Relaxed crystal structures

Bi17W3O33 (P1), relaxed in r2SCAN+U:
{"group": "P1", "cell": {"a": 10.25, "b": 10.488, "c": 10.28, "alpha": 108.45, "beta": 101.93, "gamma": 116.67}, "sites": [["Bi", "1a", 0, 0, 0], ["Bi", "1a", 0.0059, 0.3335, 0.9227], ["Bi", "1a", 0.0441, 0.7053, 0.8195], ["Bi", "1a", 0.1975, 0.3825, 0.6352], ["Bi", "1a", 0.2424, 0.7529, 0.5219], ["Bi", "1a", 0.312, 0.1063, 0.4223], ["Bi", "1a", 0.3277, 0.447, 0.328], ["Bi", "1a", 0.4271, 0.1508, 0.1236], ["Bi", "1a", 0.4942, 0.5274, 0.0449], ["Bi", "1a", 0.5431, 0.8505, 0.9191], ["Bi", "1a", 0.586, 0.1985, 0.8096], ["Bi", "1a", 0.6149, 0.5613, 0.705], ["Bi", "1a", 0.6901, 0.9189, 0.6334], ["Bi", "1a", 0.7297, 0.2649, 0.5251], ["Bi", "1a", 0.7598, 0.5897, 0.4041], ["Bi", "1a", 0.8267, 0.9567, 0.2839], ["Bi", "1a", 0.9022, 0.6382, 0.1134], ["W", "1a", 0.1243, 0.0668, 0.7073], ["W", "1a", 0.4237, 0.818, 0.2377], ["W", "1a", 0.9085, 0.296, 0.2127], ["O", "1a", -0.0429, 0.8524, 0.6022], ["O", "1a", 0.0677, 0.2859, 0.1164], ["O", "1a", 0.0315, 0.5172, 0.3039], ["O", "1a", 0.2378, 0.3052, 0.8091], ["O", "1a", 0.2343, 0.1188, 0.1895], ["O", "1a", 0.205, 0.0809, 0.8945], ["O", "1a", 0.2762, 0.0528, 0.6518], ["O", "1a", 0.3259, 0.8547, 0.3835], ["O", "1a", 0.3147, 0.8466, 0.1041], ["O", "1a", 0.3695, 0.6131, 0.2226], ["O", "1a", 0.3537, 0.3505, 0.5362], ["O", "1a", 0.3326, 0.6118, 0.5219], ["O", "1a", 0.4519, 0.5916, 0.8204], ["O", "1a", 0.5041, 0.9413, 0.7054], ["O", "1a", 0.5126, 0.3971, 0.1967], ["O", "1a", 0.5094, 0.1963, 0.3561], ["O", "1a", 0.5513, 0.2447, 0.6172], ["O", "1a", 0.5574, 0.7906, 0.1154], ["O", "1a", 0.6303, 0.9852, 0.3914], ["O", "1a", 0.6017, 0.6072, 0.5005], ["O", "1a", 0.663, 0.4947, 0.9574], ["O", "1a", 0.6904, 0.8259, 0.7992], ["O", "1a", 0.7321, 0.711, 0.2704], ["O", "1a", 0.7354, 0.2729, 0.2468], ["O", "1a", 0.788, 0.0449, 0.094], ["O", "1a", 0.7666, 0.1956, 0.7259], ["O", "1a", 0.8178, 0.5297, 0.6212], ["O", "1a", 0.8245, 0.2929, 0.0134], ["O", "1a", 1.0502, 1.1084, 0.54], ["O", "1a", 0.9179, 0.8524, 0.1248], ["O", "1a", 0.9476, 0.0887, 0.7885], ["O", "1a", 1.0163, 0.2751, 0.3618], ["O", "1a", 0.9589, 0.5639, 0.9295]]}

TiW2O8 (Cm), relaxed in r2SCAN+U:
{"group": "Cm", "cell": {"a": 20.256, "b": 3.766, "c": 3.878, "beta": 90.46}, "sites": [["W", "2a", 0, 0, 0.05], ["W", "2a", 0.1899, 0, 0.0704], ["Ti", "2a", 0.8166, 0, 0.9374], ["O", "2a", 0.7056, 0, 0.0088], ["O", "2a", 0.9123, 0, 0.0014], ["O", "2a", 0.102, 0, 0.007], ["O", "2a", 0.2871, 0, 0.0005], ["O", "2a", 0.5089, 0, 0.0003], ["O", "2a", 0.0067, 0, 0.5061], ["O", "2a", 0.1906, 0, 0.5214], ["O", "2a", 0.8166, 0, 0.501]]}

Ba8Mg3RuW4O24 (Pm-3m), relaxed in r2SCAN+U:
{"group": "Pm-3m", "cell": {"a": 8.102}, "sites": [["Ru", "1a", 0, 0, 0], ["W", "3d", 0.5, 0, 0], ["W", "1b", 0.5, 0.5, 0.5], ["Mg", "3c", 0, 0.5, 0.5], ["Ba", "8g", 0.2501, 0.2501, 0.2501], ["O", "6e", 0.2613, 0, 0], ["O", "12h", 0.2387, 0.5, 0], ["O", "6f", 0.2619, 0.5, 0.5]]}

LiBa4IrW2O12 (P4/mmm), relaxed in r2SCAN+U:
{"group": "P4/mmm", "cell": {"a": 5.715, "c": 8.122}, "sites": [["W", "1a", 0, 0, 0], ["Ir", "1c", 0.5, 0.5, 0], ["Li", "1b", 0, 0, 0.5], ["W", "1d", 0.5, 0.5, 0.5], ["Ba", "4i", 0, 0.5, 0.2605], ["O", "4j", 0.2427, 0.2427, 0], ["O", "4k", 0.2649, 0.2649, 0.5], ["O", "2g", 0, 0, 0.2319], ["O", "2h", 0.5, 0.5, 0.256]]}

KSrIrWO6 (F-43m), relaxed in r2SCAN+U:
{"group": "F-43m", "cell": {"a": 7.886}, "sites": [["W", "4a", 0, 0, 0], ["Ir", "4b", 0.5, 0.5, 0.5], ["K", "4c", 0.25, 0.25, 0.25], ["Sr", "4d", 0.75, 0.75, 0.75], ["O", "24f", 0.2429, 0, 0]]}

Ba10Mg2Al2RuTa2W3O30 (Immm), relaxed in r2SCAN+U:
{"group": "Immm", "cell": {"a": 5.718, "b": 28.607, "c": 7.99}, "sites": [["W", "2a", 0, 0, 0], ["Ru", "2c", 0.5, 0.5, 0], ["W", "4g", 0, 0.1986, 0], ["Ta", "4g", 0, 0.3997, 0], ["Mg", "4h", 0, 0.1993, 0.5], ["Al", "4h", 0, 0.4, 0.5], ["Ba", "4j", 0.5, 0, 0.2551], ["Ba", "8l", 0, 0.0993, 0.2549], ["Ba", "8l", 0, 0.3007, 0.2473], ["O", "4i", 0, 0, 0.2388], ["O", "8l", 0, 0.1989, 0.2386], ["O", "8l", 0, 0.4, 0.2597], ["O", "8n", 0.2455, 0.0487, 0], ["O", "8n", 0.246, 0.149, 0], ["O", "8n", 0.2383, 0.2451, 0], ["O", "8n", 0.2405, 0.3504, 0], ["O", "8n", 0.2432, 0.4482, 0]]}

Ba10Mg2Al2OsTa2W3O30 (Immm), relaxed in r2SCAN+U:
{"group": "Immm", "cell": {"a": 5.72, "b": 28.624, "c": 7.978}, "sites": [["W", "2a", 0, 0, 0], ["Os", "2c", 0.5, 0.5, 0], ["W", "4g", 0, 0.1987, 0], ["Ta", "4g", 0, 0.3997, 0], ["Mg", "4h", 0, 0.1992, 0.5], ["Al", "4h", 0, 0.4004, 0.5], ["Ba", "4j", 0.5, 0, 0.2535], ["Ba", "8l", 0, 0.0995, 0.254], ["Ba", "8l", 0, 0.3008, 0.2475], ["O", "4i", 0, 0, 0.2411], ["O", "8l", 0, 0.199, 0.2389], ["O", "8l", 0, 0.4001, 0.2597], ["O", "8n", 0.2464, 0.0489, 0], ["O", "8n", 0.2457, 0.1492, 0], ["O", "8n", 0.2383, 0.2452, 0], ["O", "8n", 0.2404, 0.3506, 0], ["O", "8n", 0.2441, 0.4484, 0]]}

KSrIrWO6 (F-43m), relaxed in PBEsol:
{"group": "F-43m", "cell": {"a": 7.848}, "sites": [["W", "4a", 0, 0, 0], ["Ir", "4b", 0.5, 0.5, 0.5], ["K", "4c", 0.25, 0.25, 0.25], ["Sr", "4d", 0.75, 0.75, 0.75], ["O", "24f", 0.2443, 0, 0]]}

Ba8Sr2Mg2Al2OsTa2W3O30 (Immm), relaxed in r2SCAN+U:
{"group": "Immm", "cell": {"a": 5.711, "b": 28.463, "c": 7.936}, "sites": [["W", "2a", 0, 0, 0], ["Os", "2c", 0.5, 0.5, 0], ["W", "4g", 0, 0.1985, 0], ["Ta", "4g", 0, 0.4013, 0], ["Mg", "4h", 0, 0.199, 0.5], ["Al", "4h", 0, 0.4025, 0.5], ["Sr", "4j", 0.5, 0, 0.2535], ["Ba", "8l", 0, 0.099, 0.2545], ["Ba", "8l", 0, 0.3013, 0.2475], ["O", "4i", 0, 0, 0.2421], ["O", "8l", 0, 0.1987, 0.2398], ["O", "8l", 0, 0.4023, 0.2599], ["O", "8n", 0.2509, 0.0481, 0], ["O", "8n", 0.2455, 0.1487, 0], ["O", "8n", 0.2385, 0.2453, 0], ["O", "8n", 0.241, 0.3517, 0], ["O", "8n", 0.2384, 0.4507, 0]]}

Ba8Sr2Mg2Ga2OsTa2W3O30 (Immm), relaxed in r2SCAN+U:
{"group": "Immm", "cell": {"a": 5.74, "b": 28.604, "c": 7.966}, "sites": [["W", "2a", 0, 0, 0], ["Os", "2c", 0.5, 0.5, 0], ["W", "4g", 0, 0.1997, 0], ["Ta", "4g", 0, 0.4014, 0], ["Mg", "4h", 0, 0.1987, 0.5], ["Ga", "4h", 0, 0.4018, 0.5], ["Sr", "4j", 0.5, 0, 0.255], ["Ba", "8l", 0, 0.0992, 0.2545], ["Ba", "8l", 0, 0.3013, 0.2477], ["O", "4i", 0, 0, 0.2416], ["O", "8l", 0, 0.1994, 0.2395], ["O", "8l", 0, 0.4023, 0.256], ["O", "8n", 0.2468, 0.0476, 0], ["O", "8n", 0.2417, 0.1502, 0], ["O", "8n", 0.2379, 0.2461, 0], ["O", "8n", 0.2409, 0.3519, 0], ["O", "8n", 0.2382, 0.4506, 0]]}

Ba6Sr4Mg2Ga2OsTa2W3O30 (Immm), relaxed in r2SCAN+U:
{"group": "Immm", "cell": {"a": 5.69, "b": 28.538, "c": 7.943}, "sites": [["W", "2a", 0, 0, 0], ["Os", "2c", 0.5, 0.5, 0], ["W", "4g", 0, 0.1981, 0], ["Ta", "4g", 0, 0.3995, 0], ["Mg", "4h", 0, 0.199, 0.5], ["Ga", "4h", 0, 0.4009, 0.5], ["Ba", "4j", 0.5, 0, 0.2551], ["Sr", "8l", 0, 0.0998, 0.2571], ["Ba", "8l", 0, 0.3007, 0.2469], ["O", "4i", 0, 0, 0.2418], ["O", "8l", 0, 0.1978, 0.2399], ["O", "8l", 0, 0.4001, 0.2553], ["O", "8n", 0.2417, 0.0491, 0], ["O", "8n", 0.2395, 0.1486, 0], ["O", "8n", 0.2391, 0.2451, 0], ["O", "8n", 0.2452, 0.351, 0], ["O", "8n", 0.2509, 0.4472, 0]]}

Ba6Sr4Mg2Ga2OsTa2W3O30 (P3m1), relaxed in r2SCAN+U:
{"group": "P3m1", "cell": {"a": 5.698, "c": 23.472}, "sites": [["Os", "1c", "2/3", "1/3", 0.0515], ["Ta", "1a", 0, 0, 0.1533], ["Mg", "1b", "1/3", "2/3", 0.2504], ["W", "1c", "2/3", "1/3", 0.3475], ["Ga", "1a", 0, 0, 0.4455], ["Ga", "1a", 0, 0, 0.5534], ["W", "1c", "2/3", "1/3", 0.6524], ["Mg", "1b", "1/3", "2/3", 0.7498], ["Ta", "1a", 0, 0, 0.8449], ["W", "1c", "2/3", "1/3", 0.9478], ["Ba", "1a", 0, 0, 0.0051], ["Sr", "1b", "1/3", "2/3", 0.1076], ["Sr", "1c", "2/3", "1/3", 0.2], ["Ba", "1a", 0, 0, 0.299], ["Ba", "1b", "1/3", "2/3", 0.4126], ["Ba", "1c", "2/3", "1/3", 0.499], ["Ba", "1b", "1/3", "2/3", 0.5857], ["Ba", "1a", 0, 0, 0.6991], ["Sr", "1c", "2/3", "1/3", 0.7959], ["Sr", "1b", "1/3", "2/3", 0.9027], ["O", "3d", 0.5012, 0.4988, -0.0085], ["O", "3d", 0.833, 0.167, 0.1028], ["O", "3d", 0.1644, 0.8356, 0.199], ["O", "3d", 0.5093, 0.4907, 0.302], ["O", "3d", 0.8289, 0.1711, 0.3968], ["O", "3d", 0.1535, 0.8465, 0.5006], ["O", "3d", 0.8289, 0.1711, 0.6049], ["O", "3d", 0.5103, 0.4897, 0.7001], ["O", "3d", 0.1644, 0.8356, 0.8025], ["O", "3d", 0.8307, 0.1693, 0.898]]}
